Relaxed crystal structures

Ba(IO3)2 (C2/c), relaxed in PBE:
{"group": "I2/a", "cell": {"a": 9.971, "b": 8.541, "c": 8.375, "beta": 94.11}, "sites": [["Ba", "4e", 0.25, 0.3996, 0], ["I", "8f", 0.5677, 0.2752, 0.2642], ["O", "8f", 0.5665, 0.3539, 0.059], ["O", "8f", 0.3943, 0.2026, 0.2469], ["O", "8f", 0.6644, 0.0954, 0.2393]]}

Ra(IO3)2 (C2/c), relaxed in PBE:
{"group": "I2/a", "cell": {"a": 10.129, "b": 8.724, "c": 8.543, "beta": 94.23}, "sites": [["Ra", "4e", 0.25, 0.3982, 0], ["I", "8f", 0.5692, 0.2743, 0.2614], ["O", "8f", 0.5671, 0.3519, 0.0608], ["O", "8f", 0.3984, 0.2034, 0.247], ["O", "8f", 0.6646, 0.0984, 0.239]]}

Ba(IO3)2 (Fdd2), relaxed in PBE:
{"group": "Fdd2", "cell": {"a": 13.921, "b": 13.07, "c": 7.979}, "sites": [["Ba", "8a", 0, 0, 0], ["I", "16b", 0.2326, 0.0603, 0.7012], ["O", "16b", 0.3065, -0.0427, 0.6146], ["O", "16b", 0.2009, 0.1304, 0.5113], ["O", "16b", 0.1215, -0.0105, 0.7342]]}

Sr(IO3)2 (C2/c), relaxed in PBE:
{"group": "I2/a", "cell": {"a": 9.756, "b": 8.295, "c": 7.977, "beta": 93.73}, "sites": [["Sr", "4e", 0.25, 0.4059, 0], ["I", "8f", 0.5661, 0.2765, 0.2742], ["O", "8f", 0.5688, 0.3606, 0.059], ["O", "8f", 0.388, 0.2054, 0.2496], ["O", "8f", 0.6625, 0.0907, 0.2389]]}

Sr5I2O12 (P1), no spin, relaxed in PBE:
{"group": "P1", "cell": {"a": 5.892, "b": 6.053, "c": 8.501, "alpha": 88.01, "beta": 89.56, "gamma": 90.26}, "sites": [["I", "1a", 0, 0, 0], ["I", "1a", 0.5031, 0.488, 0.4796], ["Sr", "1a", -0.0063, -0.0331, 0.5126], ["Sr", "1a", 0.5105, 0.5086, -0.0334], ["Sr", "1a", 0.5062, 0.9534, 0.2414], ["Sr", "1a", 0.4742, 0.0484, 0.7417], ["Sr", "1a", 0.9952, 0.4431, 0.2414], ["O", "1a", 0.0837, 0.0244, 0.219], ["O", "1a", 0.8996, 0.975, 0.7902], ["O", "1a", 0.4142, 0.5258, 0.2614], ["O", "1a", 0.5804, 0.4476, 0.6925], ["O", "1a", 0.7454, 0.1877, 0.0436], ["O", "1a", 0.2657, 0.8262, 0.9661], ["O", "1a", 0.7602, 0.6682, 0.4258], ["O", "1a", 0.2485, 0.2972, 0.5104], ["O", "1a", 0.1875, 0.249, 0.9501], ["O", "1a", 0.8178, 0.7507, 0.064], ["O", "1a", 0.3499, 0.7605, 0.5231], ["O", "1a", 0.6827, 0.2314, 0.4292]]}
